Relaxed structures from a DFT study of interstitial Ni in YAl3N4 (Cm)

They can include metastable forms and reference structures, such as a clean host or a free molecule. Learned potentials proposed many of the starting structures, and made any amorphous part.

A periodic cell (Al27N36NiY9, charge +2, atomic moments summing to 1.9 μB), relaxed in r2SCAN:
73
Lattice="0 -9.8123 0 9.1326 0 5.0285 -8.6343 -4.9061 5.0669" pbc="T T T"
Y 0.005 -9.8 0.021
Y 0.004 -3.31 0.022
N 0.151 -1.649 1.328
N 0.19 -8.121 1.388
N 0.189 -4.992 1.387
Al 2.015 -8.311 2.041
Al 2.015 -4.801 2.042
Al 1.857 -1.649 2.079
Al -1.407 -8.242 2.442
Al -1.407 -4.869 2.442
Al -1.347 -1.649 2.44
Ni 0.59 -6.556 2.542
N -1.216 -9.83 3.423
N 4.683 -8.202 3.41
N 4.684 -4.91 3.409
N -1.217 -3.28 3.423
N 4.731 -1.65 3.449
N -1.167 -6.556 3.462
N 1.267 -8.125 3.949
N -4.639 -6.555 3.943
N 1.267 -4.984 3.95
N 1.284 -1.649 3.942
N -4.64 -9.825 3.967
N 7.21 -9.811 3.971
N -4.64 -3.284 3.967
N 7.209 -3.3 3.971
Al -5.524 -11.461 4.446
Al 6.295 -8.196 4.447
Al 6.295 -4.916 4.448
Al 0.383 -9.83 4.462
Al -5.514 -8.187 4.456
Al -5.514 -4.924 4.455
Al 0.382 -3.28 4.462
Al 6.329 -1.65 4.486
Al 0.409 -6.555 4.787
Y 3.217 -8.194 5.046
Y -2.725 -6.558 5.045
Y 3.217 -4.918 5.045
Y 3.217 -1.65 5.043
Y -2.712 -9.822 5.054
Y -2.713 -3.292 5.054
N -2.574 -11.463 6.382
N 3.353 -9.822 6.385
N -2.549 -8.177 6.395
N 3.331 -6.556 6.388
N -2.549 -4.937 6.395
N 3.353 -3.291 6.384
N -5.827 -11.462 6.532
N 0.1 -9.818 6.501
N 6.019 -8.187 6.494
N -5.774 -8.14 6.505
N -5.773 -4.971 6.504
N 6.019 -4.923 6.495
N 0.1 -3.294 6.5
N 6.024 -1.649 6.505
N 0.103 -6.555 6.636
Al -0.87 -11.462 7.104
Al 5.05 -9.837 7.129
Al 5.042 -6.555 7.115
Al 5.049 -3.272 7.129
Al -0.871 -8.207 7.181
Al -0.872 -4.904 7.182
Al -4.018 -11.462 7.52
Al 1.871 -9.819 7.483
Al -4.005 -8.163 7.521
Al -4.006 -4.949 7.521
Al 1.871 -3.292 7.483
Al 1.896 -6.556 7.557
N 1.994 -11.462 8.458
N 1.986 -8.203 8.507
N 1.987 -4.909 8.506
N -1.478 -11.461 8.977
Y 0.453 -11.464 9.968

A periodic cell (Al27N36NiY9, charge +4), relaxed in r2SCAN:
73
Lattice="0 -9.8123 0 9.1326 0 5.0285 -8.6343 -4.9061 5.0669" pbc="T T T"
Y 0.035 -9.745 0.035
Y 0.033 -3.341 0.035
N 0.15 -1.636 1.289
N 0.23 -8.039 1.441
N 0.23 -5.047 1.442
N 2.722 -6.542 1.513
Al 2.094 -8.317 2.02
Al 2.094 -4.768 2.021
Al 1.865 -1.636 2.047
Al -1.426 -8.252 2.408
Al -1.426 -4.837 2.407
Al -1.366 -1.638 2.395
Ni 0.685 -6.543 2.561
N -1.222 -9.819 3.387
N 4.682 -8.209 3.394
N -1.045 -6.544 3.372
N 4.682 -4.879 3.39
N -1.221 -3.27 3.386
N 4.756 -1.637 3.437
N -4.659 -9.82 3.945
N 1.26 -8.035 3.869
N -4.595 -6.542 3.929
N 1.26 -5.048 3.872
N -4.659 -3.263 3.945
N 1.288 -1.637 3.905
Al -5.553 -11.448 4.352
Al 0.354 -9.845 4.432
Al -5.502 -8.164 4.428
Al 6.304 -8.195 4.427
Al -5.501 -4.921 4.428
Al 6.305 -4.889 4.425
Al 0.355 -3.243 4.433
Al 6.355 -1.636 4.473
Al 0.446 -6.542 4.823
Y -2.73 -9.803 5.029
Y 3.211 -8.177 5.026
Y -2.639 -6.543 4.985
Y 3.214 -4.91 5.025
Y -2.728 -3.284 5.026
Y 3.229 -1.637 5.02
N -2.582 -11.451 6.354
N 0.102 -9.794 6.444
N 3.348 -9.802 6.364
N -2.54 -8.142 6.36
N 3.326 -6.544 6.371
N -2.541 -4.943 6.361
N 0.102 -3.292 6.444
N 3.348 -3.286 6.363
N 6.026 -8.173 6.473
N -5.762 -8.113 6.476
N -5.763 -4.971 6.476
N 6.024 -4.913 6.472
N 6.018 -1.636 6.48
N 0.105 -6.543 6.628
Al -0.865 -11.45 7.06
Al 5.046 -9.829 7.105
Al 5.039 -6.543 7.093
Al 5.046 -3.255 7.104
Al -0.866 -8.196 7.166
Al -0.867 -4.889 7.166
Al 1.862 -9.798 7.452
Al -3.987 -8.127 7.496
Al -3.987 -4.959 7.497
Al 1.862 -3.292 7.45
Al -3.948 -11.451 7.567
Al 1.893 -6.545 7.556
N 1.953 -11.452 8.416
N 1.98 -8.189 8.5
N 1.981 -4.901 8.499
N -1.49 -11.448 8.938
N -1.387 -14.696 9.027
N -1.388 -8.199 9.026
Y 0.436 -11.447 9.94

A periodic cell (Al27N36NiY9), relaxed in r2SCAN:
73
Lattice="0 -9.8123 0 9.1326 0 5.0285 -8.6343 -4.9061 5.0669" pbc="T T T"
Y 0.079 -6.584 0.05
N -0.035 -8.3 1.314
N -0.002 -4.88 1.327
N 0.106 -1.677 1.415
Al 1.736 -4.944 2.037
Al 1.64 -8.303 2.087
Al 1.819 -1.687 2.126
Ni 3.657 -7.237 2.183
Al -1.418 -8.227 2.5
Al -1.394 -4.91 2.513
Al -1.39 -1.673 2.501
N 4.877 -8.135 3.443
N -1.246 -6.574 3.444
N 4.709 -1.59 3.431
N -1.309 -9.853 3.507
N -1.3 -3.298 3.526
N 4.955 -4.751 3.555
N -4.703 -9.86 3.927
N 1.236 -4.94 3.91
N -4.708 -3.281 3.93
N 1.165 -8.233 3.95
N -4.645 -6.564 3.954
N 7.182 -6.503 3.995
N 1.245 -1.667 3.99
Al -5.647 -11.476 4.358
Al 0.33 -9.846 4.503
Al -5.524 -8.198 4.459
Al 0.357 -6.569 4.463
Al -5.547 -4.934 4.466
Al 0.355 -3.314 4.482
Al 6.328 -1.61 4.471
Al 6.398 -8.247 4.605
Al 6.454 -4.734 4.682
Y 3.181 -8.174 4.901
Y 3.236 -4.964 4.893
Y 3.194 -1.668 5.044
Y -2.82 -12.989 5.144
Y -2.81 -9.822 5.112
Y -8.549 -8.158 5.065
Y -2.719 -6.514 5.053
N -6.313 -11.467 6.186
N 3.374 -9.784 6.304
N 3.349 -6.568 6.3
N 3.366 -3.363 6.311
N -2.212 -11.381 6.408
N -2.545 -8.152 6.4
N -2.562 -4.872 6.389
N 0.19 -9.743 6.505
N -5.831 -8.23 6.548
N 5.996 -8.199 6.539
N 0.098 -6.533 6.497
N -5.886 -4.98 6.51
N 0.177 -3.341 6.493
N 5.994 -1.654 6.498
N 6.017 -4.905 6.576
Al -0.522 -11.441 7.109
Al 5.035 -9.83 7.111
Al -0.833 -8.155 7.14
Al 5.025 -6.561 7.116
Al -0.856 -4.9 7.128
Al 5.028 -3.299 7.129
Al 1.912 -9.767 7.43
Al 1.885 -6.553 7.436
Al 1.9 -3.355 7.428
Al -4.002 -8.141 7.535
Al -4.043 -4.88 7.493
Al -3.053 -11.294 7.992
N 1.874 -11.466 8.304
N 2.032 -8.17 8.444
N 2.004 -4.947 8.453
N -1.33 -8.082 9.044
N -1.406 -4.908 9.019
Y 0.515 -5.017 10.072

A periodic cell (Al27N36NiY9, charge +1, atomic moments summing to 1 μB), relaxed in r2SCAN:
73
Lattice="0 -9.8123 0 9.1326 0 5.0285 -8.6343 -4.9061 5.0669" pbc="T T T"
Y 0.061 -6.584 0.042
N -0.047 -8.309 1.288
N 0.007 -4.888 1.318
N 0.12 -1.668 1.401
Al 1.725 -4.909 2.036
Al 1.605 -8.336 2.072
Al 1.823 -1.68 2.123
Ni 3.668 -7.242 2.175
Al -1.422 -8.226 2.484
Al -1.388 -4.918 2.503
Al -1.372 -1.668 2.492
N 4.818 -8.097 3.401
N -1.235 -6.58 3.433
N 4.698 -1.608 3.443
N -1.289 -9.845 3.494
N -1.27 -3.302 3.501
N 4.925 -4.773 3.551
N -4.698 -9.851 3.938
N 1.205 -8.225 3.939
N 1.259 -4.944 3.906
N -4.696 -13.081 3.963
N -4.639 -6.56 3.962
N 7.177 -6.505 3.998
N 1.251 -1.664 3.983
Al -5.637 -11.463 4.344
Al 0.346 -9.841 4.495
Al -5.527 -8.19 4.462
Al 0.366 -6.567 4.458
Al -5.542 -4.931 4.473
Al 0.373 -3.315 4.47
Al 6.316 -1.613 4.478
Al 6.398 -8.235 4.603
Al 6.433 -4.726 4.688
Y 3.229 -4.942 4.945
Y 3.178 -8.201 4.969
Y -2.703 -6.528 5.046
Y -2.763 -13.009 5.1
Y -2.788 -9.814 5.087
Y -8.56 -8.159 5.062
Y 3.183 -1.676 5.061
N -6.297 -11.476 6.218
N 3.372 -9.804 6.329
N 3.346 -6.569 6.312
N 3.37 -3.351 6.345
N -2.23 -11.391 6.389
N -2.552 -8.162 6.408
N -2.578 -4.877 6.386
N 0.189 -9.748 6.5
N -5.833 -8.226 6.548
N 5.98 -8.196 6.522
N 0.093 -6.533 6.497
N -5.866 -4.958 6.533
N 0.174 -3.339 6.487
N 6.002 -1.653 6.503
N 6.014 -4.9 6.578
Al -0.529 -11.444 7.081
Al 5.04 -9.837 7.119
Al -0.838 -8.157 7.143
Al 5.024 -6.554 7.126
Al -0.865 -4.9 7.118
Al 5.037 -3.289 7.148
Al 1.904 -9.768 7.446
Al 1.878 -6.552 7.446
Al 1.893 -3.352 7.444
Al -4.014 -8.151 7.532
Al -4.047 -4.933 7.492
Al -3.011 -11.265 7.988
N 1.88 -11.465 8.329
N 2.025 -8.168 8.45
N 2.006 -4.944 8.464
N -1.346 -8.085 9.047
N -1.444 -4.896 9.004
Y 0.483 -5.026 10.044

A periodic cell (Al27N36NiY9, charge +3, atomic moments summing to 0.9 μB), relaxed in r2SCAN:
73
Lattice="0 -9.8123 0 9.1326 0 5.0285 -8.6343 -4.9061 5.0669" pbc="T T T"
Y 0.014 -9.752 0.071
Y 0.013 -3.362 0.072
N 0.152 -1.651 1.311
N 0.216 -8.042 1.455
N 0.215 -5.074 1.455
Al 2.09 -8.274 2.012
Al 2.089 -4.838 2.015
Al 1.866 -1.65 2.067
Al -1.364 -1.65 2.418
Al -1.439 -8.227 2.459
Al -1.44 -4.886 2.459
Ni 0.614 -6.557 2.612
N -1.218 -9.83 3.398
N 4.674 -8.202 3.419
N 4.674 -4.912 3.418
N -1.218 -3.283 3.398
N 4.742 -1.651 3.449
N -1.187 -6.556 3.49
N 1.238 -8.046 3.895
N -4.657 -6.554 3.939
N 1.239 -5.059 3.898
N 1.289 -1.648 3.924
N -4.642 -9.82 3.953
N 7.231 -9.801 3.987
N -4.641 -3.287 3.953
N 7.231 -3.308 3.987
Al -5.516 -11.461 4.418
Al 0.363 -9.842 4.44
Al -5.522 -8.19 4.446
Al -5.521 -4.919 4.445
Al 6.295 -4.915 4.449
Al 0.364 -3.268 4.44
Al 6.295 -8.195 4.45
Al 6.344 -1.649 4.49
Al 0.363 -6.552 4.838
Y -2.714 -9.817 5.045
Y 3.185 -8.179 5.038
Y 3.188 -4.932 5.039
Y -2.714 -3.297 5.044
Y 3.224 -1.65 5.043
Y -2.754 -6.556 5.066
N -2.558 -11.464 6.368
N 3.347 -9.807 6.375
N -2.542 -8.185 6.405
N 3.314 -6.557 6.396
N -2.542 -4.929 6.405
N 3.347 -3.304 6.375
N -5.768 -11.462 6.508
N 0.112 -9.809 6.471
N 6.017 -8.179 6.492
N -5.772 -8.145 6.499
N -5.772 -4.967 6.498
N 6.017 -4.931 6.492
N 0.112 -3.301 6.471
N 6.015 -1.648 6.496
N 0.098 -6.555 6.666
Al -0.857 -11.462 7.082
Al 5.046 -9.832 7.119
Al 5.029 -6.555 7.117
Al 5.046 -3.276 7.119
Al -0.867 -8.213 7.195
Al -0.867 -4.896 7.195
Al -3.98 -11.463 7.527
Al 1.869 -9.815 7.477
Al -3.997 -8.165 7.53
Al -3.997 -4.949 7.53
Al 1.869 -3.297 7.477
Al 1.884 -6.556 7.583
N 1.991 -11.463 8.446
N 1.96 -8.21 8.527
N 1.961 -4.902 8.526
N -1.479 -11.46 8.963
Y 0.452 -11.465 9.956

A periodic cell (Al27N36NiY9, charge +2, atomic moments summing to 1.8 μB), relaxed in r2SCAN:
73
Lattice="0 -9.8123 0 9.1326 0 5.0285 -8.6343 -4.9061 5.0669" pbc="T T T"
Y -0.075 -9.812 0.055
Y -0.076 -6.505 0.057
N 0.376 -4.861 1.325
N 0.376 -1.646 1.323
N 0.189 -8.159 1.373
Ni -2.184 -3.252 1.71
Al 2.107 -4.887 1.967
Al 2.107 -1.619 1.962
Al 1.902 -8.158 2.102
Al -1.278 -8.158 2.494
Al -0.409 -11.364 2.926
Al -0.407 -4.954 2.928
N 4.662 -4.893 3.304
N 4.664 -1.612 3.306
N 4.739 -8.159 3.397
N -1.072 -3.254 3.415
N -1.058 -9.752 3.527
N -1.055 -6.566 3.528
N -4.754 -13.061 3.916
N -4.628 -9.825 3.945
N -4.627 -6.485 3.944
N 7.152 -6.498 3.938
N 7.152 -0.003 3.938
N 1.197 -11.414 3.989
N 1.409 -8.159 4.026
N 1.202 -4.901 3.988
N 7.184 -3.25 3.984
Al -5.473 -8.156 4.415
Al 6.317 -8.158 4.443
Al 6.235 -4.878 4.379
Al 6.235 -1.623 4.382
Al -5.568 -11.428 4.494
Al -5.568 -4.884 4.492
Al 0.476 -9.67 4.668
Al 0.479 -6.647 4.669
Al 0.547 -3.252 4.777
Y -2.743 -3.249 4.904
Y 3.231 -11.389 4.987
Y -2.683 -9.796 5.011
Y -8.567 -8.16 5.032
Y -2.682 -6.523 5.011
Y 3.237 -4.921 4.993
Y 3.334 -8.16 5.082
N -2.554 -11.47 6.306
N -2.554 -4.846 6.305
N 5.669 -4.753 6.306
N 2.978 -3.248 6.275
N 5.672 -1.744 6.309
N 3.319 -9.817 6.397
N -5.682 -8.158 6.44
N -2.499 -8.159 6.366
N 3.315 -6.501 6.396
N -5.747 -11.465 6.506
N 6.034 -8.155 6.525
N -5.747 -4.853 6.506
N 0.028 -13.065 6.613
N 0.11 -9.784 6.586
N 0.11 -6.53 6.587
Al 5.033 -9.841 7.12
Al 5.03 -6.471 7.118
Al 4.618 -3.246 7.09
Al -0.91 -11.423 7.157
Al -0.851 -8.157 7.175
Al -0.91 -4.893 7.158
Al -4.007 -11.467 7.449
Al -3.992 -8.158 7.431
Al -4.006 -4.851 7.448
Al 1.869 -9.811 7.533
Al 1.868 -6.505 7.532
Al 1.726 -13.062 7.588
N 2.032 -8.158 8.474
N 1.925 -11.422 8.553
N 1.927 -4.892 8.55

A periodic cell (Al27N36NiY9, charge +1, atomic moments summing to 1 μB), relaxed in r2SCAN:
73
Lattice="0 -9.8123 0 9.1326 0 5.0285 -8.6343 -4.9061 5.0669" pbc="T T T"
Y 0.03 -3.212 0.078
Y 0.03 -0.038 0.08
N 0.133 -8.156 1.35
N 0.134 -4.909 1.352
N 0.227 -1.627 1.493
N -3.099 -11.433 1.974
Al 1.829 -8.134 2.095
Al 1.831 -4.922 2.097
Al 1.962 -1.622 2.173
Al -1.304 -8.173 2.489
Al -1.303 -4.89 2.492
Al -1.247 -11.437 2.632
N 4.427 -1.622 3.065
N 4.715 -8.185 3.41
N 4.719 -4.877 3.407
N -1.188 -6.533 3.475
N -1.124 -9.767 3.551
N -1.128 -3.294 3.552
N 1.333 -8.154 3.972
N -4.659 -6.529 3.981
N 1.335 -4.899 3.975
N -4.604 -13.109 4.086
N 1.447 -11.436 4.062
N -4.601 -9.759 4.083
Al 6.333 -8.211 4.446
Al 6.334 -4.844 4.444
Al 0.508 -9.814 4.513
Al -5.554 -8.17 4.497
Al 0.443 -6.527 4.472
Al -5.552 -4.889 4.496
Al 0.503 -3.244 4.514
Al -5.48 -11.433 4.559
Y -2.724 -6.53 5.008
Y -2.635 -9.741 5.124
Y 3.247 -8.174 5.074
Y 3.252 -4.88 5.071
Y -2.635 -3.324 5.127
Y 3.485 -1.626 5.072
Ni 6.729 -1.626 5.27
N -2.546 -11.436 6.393
N 3.419 -9.804 6.434
N 3.399 -6.527 6.398
N 3.417 -3.254 6.437
N -5.882 -14.646 6.469
N 0.166 -9.832 6.536
N -5.881 -8.224 6.47
N 6.056 -8.185 6.529
N -2.488 -8.034 6.543
N 0.182 -6.53 6.508
N -2.485 -5.032 6.548
N 6.06 -4.868 6.529
N 0.168 -3.225 6.54
N -5.809 -11.435 6.564
Al -0.654 -8.218 7.122
Al 5.098 -6.526 7.13
Al -0.648 -4.841 7.122
Al -0.836 -11.435 7.15
Al 5.081 -9.78 7.266
Al 5.08 -3.278 7.267
Al -4.21 -14.614 7.398
Al -4.209 -8.256 7.4
Al 1.937 -13.038 7.533
Al -4.04 -11.437 7.519
Al 1.937 -9.829 7.527
Al 1.931 -6.529 7.517
Al -2.364 -6.523 8.039
N 2.058 -11.432 8.535
N 1.972 -8.171 8.486
N 1.971 -4.889 8.485
N -1.436 -11.432 9.002
N -1.401 -8.048 8.959
N -1.402 -5.002 8.962
Y 0.496 -11.439 10.089

A periodic cell (Al27N36NiY9, charge +1, atomic moments summing to 0.9 μB), relaxed in r2SCAN:
73
Lattice="0 -9.8123 0 9.1326 0 5.0285 -8.6343 -4.9061 5.0669" pbc="T T T"
Y -0.036 -6.514 0.039
Y -0.086 -3.307 0.051
N 0.179 -8.189 1.329
N 0.459 -4.903 1.342
N 0.165 -1.653 1.362
Ni -2.284 -5.834 2.05
Al 2.163 -4.917 2.035
Al 1.878 -8.196 2.071
Al 1.876 -1.636 2.099
Al -1.226 -8.239 2.496
Al -1.298 -1.648 2.485
Al -0.341 -4.82 2.937
N 4.604 -4.918 3.269
N 4.731 -8.2 3.417
N -1.059 -6.543 3.44
N 4.731 -1.626 3.41
N -1.201 -9.834 3.475
N -1.028 -3.215 3.54
N -4.665 -3.305 3.929
N 1.357 -11.398 3.998
N -4.661 -9.826 4.009
N 1.281 -8.206 3.959
N -4.746 -6.577 3.98
N 1.25 -4.901 4.005
Al 6.212 -4.906 4.326
Al 6.321 -8.171 4.441
Al 6.317 -1.64 4.441
Al -5.541 -11.482 4.485
Al 0.41 -9.824 4.514
Al -5.583 -8.199 4.531
Al -5.567 -4.92 4.494
Al 0.481 -6.629 4.631
Al 0.5 -3.14 4.675
Y -2.737 -6.545 4.948
Y 3.209 -8.259 4.995
Y -2.698 -3.292 4.97
Y 9.123 -0.022 5.028
Y 3.278 -11.407 5.055
Y -2.726 -9.831 5.079
Y 3.277 -4.92 5.07
N 5.564 -4.895 6.183
N -2.553 -8.135 6.337
N 3.14 -6.633 6.334
N -2.579 -4.93 6.327
N -2.541 -11.509 6.362
N 3.361 -9.799 6.449
N 3.228 -3.238 6.363
N -5.742 -11.522 6.503
N 0.091 -9.82 6.525
N -5.745 -8.129 6.523
N -5.814 -4.914 6.524
N 6.021 -1.66 6.529
N 6.033 -8.128 6.556
N 0.061 -6.554 6.552
N 0.092 -3.268 6.579
Al -0.885 -8.182 7.137
Al -0.903 -4.912 7.14
Al 4.94 -3.265 7.09
Al -0.87 -11.458 7.155
Al 5.055 -9.831 7.189
Al 4.75 -6.662 7.165
Al -4.022 -11.516 7.457
Al 1.855 -9.819 7.538
Al -4.021 -8.128 7.46
Al 1.774 -6.574 7.542
Al -4.035 -4.916 7.474
Al 1.825 -3.272 7.54
N 1.958 -11.46 8.529
N 1.967 -4.922 8.488
N 1.919 -8.196 8.552
N -1.469 -11.427 8.997
N -1.486 -8.199 8.98
N -1.439 -4.907 9.009

A periodic cell (Al27N36NiY9), relaxed in r2SCAN:
73
Lattice="0 -9.8123 0 9.1326 0 5.0285 -8.6343 -4.9061 5.0669" pbc="T T T"
Y -0.085 -6.506 0.072
Y -0.163 -3.311 0.146
N 0.201 -8.194 1.343
N 0.407 -1.654 1.335
N 0.53 -4.936 1.356
Al 2.23 -4.899 2.026
Al 2.125 -1.613 2.005
Al 1.92 -8.172 2.075
Ni -2.225 -4.09 2.202
Al -1.242 -8.203 2.495
Al -0.308 -5.04 2.944
Al -0.426 -1.632 2.916
N 4.626 -4.88 3.239
N 4.632 -1.574 3.28
N 4.775 -8.15 3.365
N -1.061 -9.808 3.51
N -0.929 -3.321 3.518
N -0.941 -6.675 3.565
N -4.769 -13.004 3.889
N -4.685 -9.774 3.941
N -4.679 -6.48 3.926
N 1.247 -11.422 3.978
N 1.438 -8.209 3.999
N 1.305 -4.958 4.022
Al 6.214 -4.848 4.337
Al 6.335 -8.137 4.423
Al 6.195 -1.584 4.405
Al -5.586 -11.4 4.486
Al -5.563 -8.127 4.469
Al -5.565 -4.843 4.461
Al 0.495 -9.712 4.638
Al 0.557 -6.679 4.707
Al 0.585 -3.28 4.76
Y -2.732 -3.229 4.837
Y -2.674 -6.464 4.899
Y 3.276 -11.311 5.045
Y -2.716 -9.764 4.975
Y 3.347 -8.125 5.037
Y 3.33 -4.884 5.071
Y 9.07 -0.044 5.064
N 5.53 -11.357 6.202
N 5.557 -4.829 6.186
N -2.531 -11.442 6.265
N -2.517 -8.092 6.281
N -2.545 -4.827 6.264
N 3.045 -3.185 6.297
N 3.199 -9.691 6.429
N 3.216 -6.533 6.41
N -5.704 -11.495 6.493
N -5.655 -8.137 6.461
N 6.019 -8.12 6.523
N -5.739 -4.843 6.477
N 0.063 -13.051 6.615
N 0.076 -9.756 6.564
N 0.103 -6.516 6.595
Al 4.783 -3.111 7.039
Al -0.894 -11.405 7.127
Al 4.953 -9.774 7.094
Al 4.964 -6.473 7.095
Al -0.906 -4.87 7.136
Al -0.89 -8.118 7.152
Al -3.977 -11.468 7.412
Al -3.97 -8.108 7.405
Al -3.997 -4.839 7.409
Al 1.769 -13.028 7.581
Al 1.787 -9.736 7.579
Al 1.812 -6.516 7.586
N 1.929 -4.858 8.538
N 1.898 -11.386 8.555
N 1.878 -8.125 8.618
N -1.471 -14.697 8.983
N -1.478 -11.374 8.972
N -1.531 -8.121 8.962

A periodic cell (Al27N36NiY9, charge +1, atomic moments summing to 0.9 μB), relaxed in r2SCAN:
73
Lattice="0 -9.8123 0 9.1326 0 5.0285 -8.6343 -4.9061 5.0669" pbc="T T T"
Y -0.051 -3.252 0.042
Y -0.075 -9.821 0.053
Y -0.076 -6.496 0.054
N 0.437 -4.878 1.327
N 0.434 -1.628 1.327
N 0.2 -8.159 1.357
Al 2.151 -4.889 1.988
Ni -2.233 -3.265 2.017
Al 2.147 -1.612 1.986
Al 1.914 -8.158 2.086
Al -1.264 -8.158 2.484
Al -0.371 -4.947 2.917
Al -0.38 -1.561 2.914
N 4.654 -4.893 3.282
N 4.655 -1.609 3.285
N 4.752 -8.157 3.392
N -1.047 -9.755 3.509
N -1.04 -6.563 3.512
N -0.973 -3.255 3.509
N -4.779 -13.061 3.904
N -4.651 -9.818 3.935
N -4.649 -6.491 3.934
N 1.248 -11.401 3.989
N 1.411 -8.16 4.007
N 1.253 -4.918 3.992
Al -5.517 -8.156 4.434
Al 6.324 -8.157 4.441
Al 6.224 -4.857 4.393
Al 6.225 -1.643 4.395
Al -5.576 -11.431 4.487
Al -5.576 -4.881 4.487
Al 0.494 -9.681 4.651
Al 0.499 -6.638 4.655
Al 0.582 -3.254 4.781
Y -2.757 -3.251 4.892
Y 3.273 -11.379 5.018
Y -2.695 -9.801 4.982
Y -2.692 -6.513 4.98
Y 3.278 -4.937 5.021
Y 3.329 -8.158 5.067
N -2.548 -11.466 6.291
N -2.505 -8.156 6.312
N -2.548 -4.849 6.29
N 5.624 -4.775 6.268
N 2.969 -3.251 6.271
N 5.631 -1.723 6.272
N 3.272 -9.784 6.406
N -5.659 -8.156 6.446
N 3.27 -6.534 6.405
N -5.729 -11.474 6.498
N 6.034 -8.156 6.518
N -5.728 -4.841 6.497
N 0.034 -13.064 6.627
N 0.1 -9.783 6.567
N 0.1 -6.53 6.569
Al 5.004 -9.846 7.1
Al 5.002 -6.466 7.098
Al 4.643 -3.246 7.064
Al -0.908 -11.421 7.151
Al -0.866 -8.156 7.152
Al -0.909 -4.894 7.152
Al -3.994 -11.467 7.439
Al -3.973 -8.156 7.416
Al -3.994 -4.849 7.44
Al 1.73 -13.063 7.591
Al 1.834 -9.792 7.552
Al 1.833 -6.523 7.551
N 1.955 -8.157 8.536
N 1.918 -4.895 8.549
N 1.916 -11.419 8.55
N -1.486 -11.395 9
N -1.481 -8.156 8.977
N -1.485 -4.917 9.002
